Relaxed structures: LiPbAlAs2

In LiPbAlAs2, every As atom was replaced by P or Bi. Each began in the structure of LiPbAlAs2, and the atoms and the lattice relaxed within its symmetry.

LiPbAlP2 (Pmmm), held on the lattice of LiPbAlAs2, relaxed in LDA (VASP):
{"group": "Pmmm", "cell": {"a": 3.697, "b": 4.609, "c": 7.127}, "sites": [["Al", "1f", 0.5, 0.5, 0], ["Li", "1h", 0.5, 0.5, 0.5], ["P", "2r", 0, 0.5, 0.224], ["Pb", "1c", 0, 0, 0.5]]}
